Relaxed point defects in GeSiSe3 (P21/c)

Each is one defect in a periodic cell, named by the atoms that it adds and removes. Nearby atoms may have rearranged, and its site needn't be the most stable one. Unless it was free, the lattice is the bulk crystal's, which may come from another functional.

Se in place of one Ge atom (Ge11Se37Si12, charge +2), relaxed in r2SCAN+rVV10:
60
Lattice="0 10.9287 0 -9.2157 0 6.8342 3.6637 0 13.1338" pbc="T T T"
Se -0.495 7.976 1.25
Se -0.422 2.517 2.084
Se -2.854 5.163 3.02
Si -2.273 2.973 3.335
Si 0.432 7.929 3.359
Se 1.023 5.745 3.668
Se -5.031 9.109 4.008
Ge -5.734 0.536 4.649
Se -1.42 8.45 4.583
Ge -4.216 5.94 5.221
Se -1.332 2.82 5.419
Se -5.038 3.65 6.101
Se -3.812 0.246 6.315
Si -3.218 2.47 6.638
Si -0.486 8.446 6.685
Si -7.865 8.486 6.87
Se 0.086 10.641 7.066
Se -7.409 10.79 7.096
Se 1.348 7.246 7.195
Se -5.98 7.421 7.44
Se -2.351 7.97 7.902
Ge 0.549 4.974 8.099
Ge -6.84 5.133 8.243
Ge 2.224 10.439 8.455
Se -5.495 10.723 8.461
Se -2.31 2.404 8.743
Se 1.424 1.812 9.243
Se -6.059 1.879 9.528
Se -4.704 5.201 9.649
Si -4.082 3.044 9.993
Si -1.415 7.884 10
Se -0.849 5.685 10.312
Se 0.421 9.079 10.536
Se -6.95 9.14 10.739
Se -3.284 8.387 11.215
Ge -0.351 0.447 11.377
Ge -7.791 0.429 11.734
Ge 1.257 5.916 11.719
Ge -6.083 5.925 11.942
Se -3.175 2.893 12.072
Se 0.465 3.631 12.608
Se -6.859 3.595 12.666
Se 1.779 0.243 12.767
Se -5.612 0.211 13.009
Si 2.308 2.451 13.115
Si -5.046 2.407 13.304
Si -2.347 8.465 13.309
Se -1.751 10.653 13.625
Se -0.518 7.249 13.85
Se -4.196 7.991 14.566
Ge -1.32 4.99 14.744
Ge 0.38 10.326 14.951
Se -4.106 2.541 15.391
Se -0.42 1.707 15.91
Se -6.541 5.212 16.301
Si -5.972 3.023 16.624
Si -3.235 7.946 16.646
Se -2.704 5.754 17.009
Se -5.078 8.537 17.897
Se -5.046 2.964 18.729

Se in place of one Ge atom (Ge11Se37Si12, charge +1, atomic moments summing to 0.7 μB), loosely relaxed in r2SCAN+rVV10:
60
Lattice="0 10.9287 0 -9.2157 0 6.8342 3.6637 0 13.1338" pbc="T T T"
Se -0.439 8.116 1.272
Se -0.437 2.51 2.083
Se -2.883 5.207 2.982
Si -2.268 3.033 3.334
Si 0.455 7.92 3.385
Se 0.999 5.709 3.631
Se -4.99 9.013 3.966
Ge -5.653 0.454 4.615
Se -1.428 8.375 4.595
Ge -4.271 5.845 5.248
Se -1.34 3.011 5.448
Se -3.578 0.177 5.993
Se -5.086 3.532 6.091
Si -3.219 2.371 6.569
Si -0.506 8.435 6.694
Si -7.765 8.552 6.91
Se 0.067 10.623 7.086
Se -7.22 10.844 7.067
Se 1.31 7.204 7.217
Se -5.931 7.402 7.453
Se -2.375 8.015 7.922
Ge 0.516 4.943 8.122
Ge -6.781 5.097 8.239
Se -5.276 0.125 8.357
Ge 2.217 10.431 8.443
Se -2.46 2.21 8.749
Se 1.409 1.794 9.254
Se -4.653 5.25 9.634
Se -6.156 1.924 9.751
Si -4.161 3.075 10.013
Si -1.438 7.894 10.015
Se -0.896 5.686 10.325
Se 0.411 9.062 10.559
Se -6.927 9.074 10.782
Se -3.294 8.435 11.232
Ge -0.376 0.429 11.388
Ge -7.781 0.341 11.715
Ge 1.216 5.919 11.73
Ge -6.152 5.971 11.928
Se -3.195 2.913 12.076
Se 0.441 3.626 12.596
Se 1.773 0.247 12.746
Se -6.878 3.611 12.707
Se -5.614 0.211 13.031
Si 2.287 2.452 13.117
Si -5.059 2.416 13.31
Si -2.362 8.47 13.327
Se -1.753 10.657 13.653
Se -0.539 7.235 13.825
Se -4.212 7.983 14.581
Ge -1.34 4.978 14.731
Ge 0.41 10.407 14.956
Se -4.133 2.523 15.405
Se -0.403 1.783 15.84
Se -6.571 5.202 16.304
Si -5.996 3.017 16.634
Si -3.239 7.912 16.662
Se -2.747 5.709 17.012
Se -5.032 8.568 17.941
Se -5.07 2.963 18.736

Si in place of one Se atom (Ge12Se35Si13, charge -2), loosely relaxed in r2SCAN+rVV10:
60
Lattice="0 10.9287 0 -9.2157 0 6.8342 3.6637 0 13.1338" pbc="T T T"
Se -0.48 7.936 1.199
Se -0.424 2.529 2.101
Se -2.843 5.215 3.002
Si -2.296 3.016 3.32
Si 0.381 7.936 3.34
Se 0.999 5.776 3.742
Se -5.12 9.134 4.07
Se -1.53 8.516 4.441
Ge -5.916 0.493 4.926
Ge -4.255 5.926 5.283
Se -1.352 2.925 5.416
Se -5.029 3.628 6.073
Se -3.812 0.248 6.316
Si -0.553 8.394 6.544
Si -3.212 2.428 6.643
Si -7.834 8.495 6.845
Se 0.137 10.54 7.035
Si 1.26 7.155 7.179
Se -7.31 10.697 7.193
Se -6.009 7.298 7.378
Se -2.425 8.075 7.884
Ge 0.553 4.979 8.101
Ge 2.018 9.322 8.294
Ge -6.766 5.023 8.365
Ge -5.219 10.533 8.639
Se -2.298 2.455 8.744
Se 1.561 1.612 9.288
Se -5.985 1.9 9.415
Se -4.64 5.265 9.602
Si -1.431 7.929 9.94
Si -4.147 3.095 9.952
Se -0.904 5.733 10.312
Se 0.415 9.143 10.467
Se -7.016 9.165 10.712
Ge -0.082 0.779 11.134
Se -3.253 8.46 11.219
Ge 1.246 5.967 11.63
Ge -7.741 0.487 11.75
Se -3.211 2.979 12.053
Ge -6.356 6.185 12.292
Se 0.504 3.674 12.591
Se 1.781 0.285 12.782
Se -6.903 3.665 12.844
Se -5.559 0.242 12.932
Si 2.344 2.474 13.126
Si -5.074 2.431 13.288
Si -2.317 8.553 13.314
Se -1.815 10.728 13.649
Se -0.497 7.331 13.863
Se -4.148 7.881 14.526
Ge -1.293 5.047 14.727
Ge 0.281 10.46 14.976
Se -4.123 2.614 15.387
Se -0.452 1.818 15.896
Se -6.55 5.219 16.31
Si -6.009 3 16.649
Si -3.26 7.918 16.647
Se -2.687 5.73 16.999
Se -5.105 8.467 17.87
Se -5.026 3.014 18.744

Si in place of one Se atom (Ge12Se35Si13, charge -1, atomic moments summing to 0.5 μB), loosely relaxed in r2SCAN+rVV10:
60
Lattice="0 10.9287 0 -9.2157 0 6.8342 3.6637 0 13.1338" pbc="T T T"
Se -0.48 7.942 1.179
Se -0.418 2.51 2.116
Se -2.841 5.209 2.994
Si -2.297 3.01 3.319
Si 0.364 7.935 3.319
Se 0.942 5.754 3.703
Se -5.114 9.153 4.059
Se -1.55 8.535 4.408
Ge -5.906 0.508 4.931
Ge -4.243 5.945 5.262
Se -1.356 2.926 5.418
Se -5.03 3.658 6.089
Se -3.804 0.257 6.342
Si -0.57 8.442 6.492
Si -3.216 2.447 6.65
Si -7.829 8.505 6.834
Se 0.072 10.581 7.025
Si 1.27 7.202 7.118
Se -7.307 10.702 7.199
Se -6.003 7.308 7.371
Se -2.379 7.949 7.849
Ge 0.688 4.996 8.123
Ge -6.775 5.034 8.322
Ge 1.927 9.406 8.314
Ge -5.204 10.53 8.622
Se -2.301 2.52 8.75
Se 1.529 1.671 9.286
Se -5.984 1.899 9.414
Se -4.694 5.291 9.663
Si -1.413 7.881 9.928
Si -4.163 3.112 9.961
Se -0.847 5.696 10.319
Se 0.421 9.122 10.453
Se -7.027 9.127 10.751
Ge -0.091 0.786 11.177
Se -3.239 8.424 11.194
Ge -7.733 0.48 11.715
Ge 1.259 5.923 11.711
Se -3.25 3.011 12.071
Ge -6.404 6.093 12.215
Se 0.505 3.621 12.602
Se 1.796 0.26 12.774
Se -6.943 3.671 12.898
Se -5.584 0.241 12.962
Si 2.36 2.441 13.141
Si -5.081 2.42 13.32
Si -2.306 8.552 13.295
Se -1.799 10.732 13.61
Se -0.492 7.327 13.861
Se -4.141 7.914 14.517
Ge -1.305 5.049 14.738
Ge 0.279 10.453 14.977
Se -4.114 2.592 15.402
Se -0.455 1.81 15.908
Se -6.481 5.228 16.366
Si -3.251 7.932 16.635
Si -5.986 2.99 16.673
Se -2.684 5.741 16.988
Se -5.097 8.472 17.86
Se -5.01 2.994 18.763

Si in place of one Ge atom (Ge11Se36Si13, charge +2), loosely relaxed in r2SCAN+rVV10:
60
Lattice="0 10.9287 0 -9.2157 0 6.8342 3.6637 0 13.1338" pbc="T T T"
Se -0.47 7.887 1.196
Se -0.496 2.425 2.13
Se -2.796 5.084 3.112
Si 0.624 8.074 3.187
Si -2.381 2.844 3.356
Se -5.064 9.1 4.011
Se -1.128 8.73 4.485
Ge -5.886 0.445 4.805
Ge -4.217 5.857 5.255
Se -1.533 2.324 5.428
Se -5.067 3.557 6.132
Si -0.322 8.529 6.649
Si -7.906 8.45 6.735
Si -3.351 2.286 6.796
Se -4.184 0.019 6.886
Se -7.728 10.783 6.955
Se 0.172 10.707 7.146
Se 1.508 7.338 7.166
Se -5.98 7.45 7.328
Se -2.205 7.895 7.775
Ge 0.61 5.049 8.045
Ge -6.814 5.184 8.262
Si -6.028 0.018 8.43
Ge 2.267 10.487 8.546
Se -2.3 2.451 8.808
Se 1.427 1.856 9.298
Se -6.164 2.019 9.542
Se -4.655 5.247 9.625
Si -1.342 7.871 9.92
Si -4.118 3.072 10.001
Se -6.652 9.444 10.236
Se -0.78 5.689 10.29
Se -8.045 5.929 10.54
Se 0.449 9.101 10.526
Se -3.211 8.356 11.147
Ge -0.416 0.447 11.365
Ge 1.294 5.914 11.738
Ge -7.702 0.647 11.784
Ge -5.932 5.897 11.982
Se -3.213 2.968 12.098
Se 0.448 3.651 12.624
Se 1.699 0.248 12.747
Se -6.878 3.629 12.758
Se -5.569 0.236 13.036
Si 2.265 2.435 13.141
Si -2.286 8.394 13.259
Si -5.044 2.431 13.361
Se -1.782 10.597 13.595
Se -0.453 7.211 13.853
Se -4.13 7.881 14.503
Ge -1.243 4.939 14.764
Ge 0.326 10.351 14.968
Se -4.105 2.532 15.45
Se -0.55 1.682 15.896
Se -6.51 5.24 16.295
Si -3.21 7.858 16.604
Si -5.971 3.061 16.673
Se -2.666 5.678 17.009
Se -5.116 8.372 17.777
Se -5.083 3.035 18.799

Si in place of one Ge atom (Ge11Se36Si13, charge +1, atomic moments summing to 0.6 μB), loosely relaxed in r2SCAN+rVV10:
60
Lattice="0 10.9287 0 -9.2157 0 6.8342 3.6637 0 13.1338" pbc="T T T"
Se -0.495 7.922 1.227
Se -0.435 2.477 2.092
Se -2.822 5.153 3.035
Si -2.302 2.939 3.324
Si 0.488 7.981 3.3
Se -5.088 9.125 4.045
Se -1.351 8.503 4.549
Ge -5.873 0.497 4.844
Ge -4.206 5.91 5.233
Se -1.381 2.718 5.414
Se -5.025 3.63 6.107
Se -3.955 0.179 6.551
Si -3.243 2.395 6.687
Si -0.441 8.481 6.667
Si -7.885 8.478 6.822
Se 0.098 10.674 7.049
Se -7.474 10.745 7.091
Se 1.404 7.306 7.183
Se -5.992 7.406 7.413
Se -2.3 7.928 7.867
Ge 0.591 5.017 8.063
Ge -6.823 5.122 8.247
Ge 2.22 10.465 8.437
Si -5.611 10.686 8.479
Se -2.269 2.473 8.757
Se 1.424 1.834 9.253
Se -6.016 1.858 9.451
Se -4.687 5.203 9.64
Si -4.105 3.02 9.972
Si -1.388 7.881 9.981
Se -0.815 5.693 10.313
Se -8.143 5.804 10.512
Se 0.424 9.102 10.531
Se -6.879 9.259 10.563
Se -3.257 8.38 11.2
Ge -0.381 0.453 11.389
Ge -7.769 0.544 11.672
Ge 1.278 5.922 11.728
Ge -6.022 5.935 11.923
Se -3.192 2.918 12.067
Se 0.475 3.642 12.606
Se -6.861 3.662 12.742
Se 1.739 0.238 12.773
Se -5.623 0.249 12.989
Si 2.301 2.431 13.119
Si -5.05 2.438 13.312
Si -2.329 8.443 13.304
Se -1.771 10.639 13.626
Se -0.5 7.245 13.864
Se -4.178 7.946 14.547
Ge -1.279 4.967 14.751
Ge 0.341 10.376 15.005
Se -4.109 2.526 15.403
Se -0.461 1.729 15.923
Se -6.523 5.228 16.306
Si -5.972 3.036 16.632
Si -3.241 7.906 16.644
Se -2.676 5.72 17.003
Se -5.119 8.41 17.856
Se -5.054 2.97 18.741

Ge in place of one Se atom (Ge13Se35Si12, charge -2), loosely relaxed in r2SCAN+rVV10:
60
Lattice="0 10.9287 0 -9.2157 0 6.8342 3.6637 0 13.1338" pbc="T T T"
Se -0.484 7.916 1.198
Se -0.425 2.522 2.109
Se -2.839 5.217 3.006
Si -2.296 3.017 3.324
Si 0.377 7.926 3.342
Se 1.009 5.766 3.74
Se -5.124 9.127 4.072
Se -1.534 8.517 4.437
Ge -5.922 0.483 4.928
Ge -4.261 5.92 5.28
Se -1.358 2.929 5.421
Se -5.033 3.619 6.067
Se -3.817 0.239 6.313
Si -0.542 8.427 6.54
Si -3.218 2.419 6.644
Si -7.841 8.485 6.846
Se 0.103 10.596 7.02
Ge 1.364 7.232 7.191
Se -7.321 10.689 7.188
Se -6.014 7.29 7.378
Se -2.412 8.076 7.881
Ge 0.569 5.03 8.116
Ge 2.074 9.523 8.267
Ge -6.769 5.013 8.353
Ge -5.231 10.514 8.636
Se -2.299 2.44 8.745
Se 1.502 1.654 9.309
Se -5.992 1.888 9.408
Se -4.64 5.249 9.595
Si -4.152 3.076 9.948
Si -1.421 7.945 9.94
Se -0.889 5.751 10.325
Se 0.426 9.158 10.46
Se -7.026 9.168 10.696
Ge -0.13 0.731 11.165
Se -3.249 8.468 11.217
Ge 1.268 5.978 11.636
Ge -7.764 0.493 11.717
Se -3.225 2.949 12.055
Ge -6.31 6.137 12.26
Se 0.514 3.695 12.603
Se 1.766 0.288 12.787
Se -5.584 0.209 12.914
Se -6.905 3.644 12.851
Si 2.341 2.474 13.134
Si -5.086 2.401 13.293
Si -2.316 8.554 13.316
Se -1.811 10.73 13.655
Se -0.498 7.332 13.868
Se -4.151 7.9 14.532
Ge -1.275 5.035 14.716
Ge 0.287 10.464 14.985
Se -4.139 2.556 15.394
Se -0.454 1.822 15.899
Se -6.53 5.206 16.326
Si -3.259 7.905 16.65
Si -6.018 2.982 16.659
Se -2.688 5.716 16.989
Se -5.109 8.445 17.872
Se -5.023 2.98 18.749

Ge in place of one Se atom (Ge13Se35Si12, charge -1, atomic moments summing to 0.6 μB), loosely relaxed in r2SCAN+rVV10:
60
Lattice="0 10.9287 0 -9.2157 0 6.8342 3.6637 0 13.1338" pbc="T T T"
Se -0.49 7.93 1.181
Se -0.427 2.492 2.116
Se -2.84 5.209 2.997
Si -2.302 3.008 3.32
Si 0.354 7.924 3.324
Se 0.932 5.738 3.709
Se -5.116 9.148 4.06
Se -1.552 8.537 4.418
Ge -5.915 0.496 4.936
Ge -4.244 5.945 5.257
Se -1.363 2.928 5.419
Se -5.035 3.661 6.098
Se -3.81 0.255 6.343
Si -0.555 8.468 6.5
Si -3.222 2.445 6.652
Si -7.838 8.49 6.838
Se 0.054 10.629 7.02
Ge 1.391 7.291 7.167
Se -7.312 10.687 7.202
Se -6.009 7.299 7.379
Se -2.372 7.969 7.853
Ge 0.712 4.968 8.098
Ge -6.787 5.024 8.314
Ge 2.021 9.634 8.307
Ge -5.209 10.514 8.622
Se -2.303 2.524 8.751
Se 1.463 1.741 9.294
Se -5.986 1.887 9.411
Se -4.707 5.278 9.68
Si -1.408 7.897 9.932
Si -4.166 3.093 9.968
Se -0.827 5.714 10.311
Se 0.429 9.136 10.44
Se -7.039 9.118 10.748
Ge -0.141 0.721 11.192
Se -3.241 8.425 11.198
Ge -7.76 0.478 11.692
Ge 1.274 5.944 11.707
Se -3.252 2.986 12.078
Ge -6.358 6.029 12.165
Se 0.512 3.654 12.613
Se 1.778 0.26 12.771
Se -5.596 0.216 12.927
Se -6.936 3.638 12.877
Si 2.347 2.442 13.139
Si -5.082 2.39 13.325
Si -2.309 8.547 13.299
Se -1.801 10.729 13.612
Se -0.491 7.328 13.862
Se -4.147 7.921 14.523
Ge -1.292 5.042 14.725
Ge 0.281 10.456 14.979
Se -4.126 2.539 15.412
Se -0.463 1.812 15.91
Se -6.461 5.221 16.366
Si -3.252 7.924 16.639
Si -5.994 2.986 16.677
Se -2.684 5.733 16.983
Se -5.101 8.462 17.863
Se -5.011 2.961 18.764

Ge in place of one Si atom (Ge13Se36Si11, charge -2), relaxed in r2SCAN+rVV10:
60
Lattice="0 10.9287 0 -9.2157 0 6.8342 3.6637 0 13.1338" pbc="T T T"
Se -0.419 7.761 1.059
Se -0.403 2.511 2.111
Se -2.826 5.177 3.011
Si -2.289 2.966 3.323
Si 0.177 8.125 3.278
Se 0.827 5.957 3.88
Se -1.681 9.115 4.019
Se -5.12 9.171 4.033
Ge -5.896 0.528 4.946
Ge 1.229 0.523 4.851
Ge -4.238 5.961 5.278
Se -1.373 2.94 5.433
Se -5.046 3.69 6.121
Ge -0.303 8.163 6.305
Se -3.828 0.262 6.374
Si -3.242 2.457 6.654
Si -7.802 8.458 6.784
Se 0.041 10.568 6.982
Se -7.324 10.661 7.184
Se -5.962 7.299 7.383
Se 1.717 7.251 7.604
Se -2.284 7.819 7.84
Ge 0.744 5.006 8.142
Ge 2.143 10.387 8.323
Ge -6.891 5.154 8.481
Se -2.321 2.559 8.746
Ge -5.252 10.517 8.654
Se 1.419 1.741 9.265
Se -6.015 1.903 9.398
Se -4.737 5.296 9.742
Si -1.385 7.841 9.891
Si -4.2 3.109 9.951
Se -0.776 5.67 10.356
Se 0.398 9.107 10.513
Se -7.14 9.241 10.687
Se -3.236 8.346 11.155
Ge -0.385 0.438 11.45
Ge 1.324 5.902 11.723
Se -3.221 2.907 12.036
Ge -6.307 6.251 12.242
Se 0.554 3.616 12.614
Se 1.755 0.167 12.82
Se -6.869 3.774 12.821
Se -5.729 0.31 12.892
Si 2.341 2.347 13.151
Si -2.314 8.5 13.242
Si -5.086 2.465 13.278
Se -1.9 10.691 13.575
Se -0.468 7.318 13.86
Se -4.14 7.909 14.48
Ge -1.252 5.035 14.723
Ge 0.317 10.229 15.052
Se -4.102 2.41 15.369
Se -0.394 1.697 15.927
Se -6.413 5.047 16.442
Si -3.244 7.929 16.587
Si -5.933 2.84 16.677
Se -2.662 5.747 16.967
Se -5.084 8.453 17.812
Se -4.978 2.733 18.764

Ge in place of one Si atom (Ge13Se36Si11, charge -1, atomic moments summing to 0.6 μB), relaxed in r2SCAN+rVV10:
60
Lattice="0 10.9287 0 -9.2157 0 6.8342 3.6637 0 13.1338" pbc="T T T"
Se -0.468 7.865 1.1
Se -0.412 2.482 2.104
Se -2.835 5.174 2.999
Si -2.282 2.975 3.32
Si 0.276 8.007 3.273
Se 0.9 5.835 3.762
Se -5.116 9.163 4.042
Se -1.638 8.715 4.225
Ge 1.334 0.53 4.828
Ge -5.902 0.517 4.949
Ge -4.235 5.947 5.252
Se -1.36 2.94 5.425
Se -5.035 3.671 6.11
Se -3.807 0.254 6.353
Ge -0.446 8.359 6.469
Si -3.224 2.447 6.652
Si -7.823 8.48 6.797
Se 0.053 10.696 7.022
Se -7.305 10.675 7.192
Se 1.587 7.215 7.412
Se -5.999 7.293 7.375
Se -2.383 7.945 7.903
Ge 0.678 4.971 8.107
Ge 2.181 10.43 8.339
Ge -6.829 5.064 8.365
Ge -5.21 10.487 8.624
Se -2.299 2.533 8.745
Se 1.439 1.771 9.276
Se -5.983 1.863 9.417
Se -4.715 5.266 9.698
Si -1.418 7.877 9.946
Si -4.168 3.077 9.957
Se -0.828 5.692 10.328
Se 0.402 9.097 10.515
Se -7.103 9.187 10.716
Se -3.259 8.395 11.21
Ge -0.367 0.443 11.406
Ge 1.268 5.926 11.721
Se -3.206 2.928 12.05
Ge -6.252 6.131 12.084
Se 0.52 3.626 12.599
Se 1.75 0.206 12.793
Se -6.876 3.716 12.799
Se -5.672 0.287 12.922
Si 2.33 2.391 13.135
Si -5.066 2.464 13.288
Si -2.322 8.476 13.293
Se -1.798 10.667 13.634
Se -0.495 7.275 13.871
Se -4.168 7.946 14.52
Ge -1.276 4.992 14.733
Ge 0.322 10.351 15.048
Se -4.1 2.465 15.382
Se -0.423 1.743 15.928
Se -6.47 5.128 16.391
Si -3.248 7.925 16.618
Si -5.934 2.929 16.67
Se -2.679 5.736 16.975
Se -5.094 8.468 17.829
Se -4.995 2.841 18.764
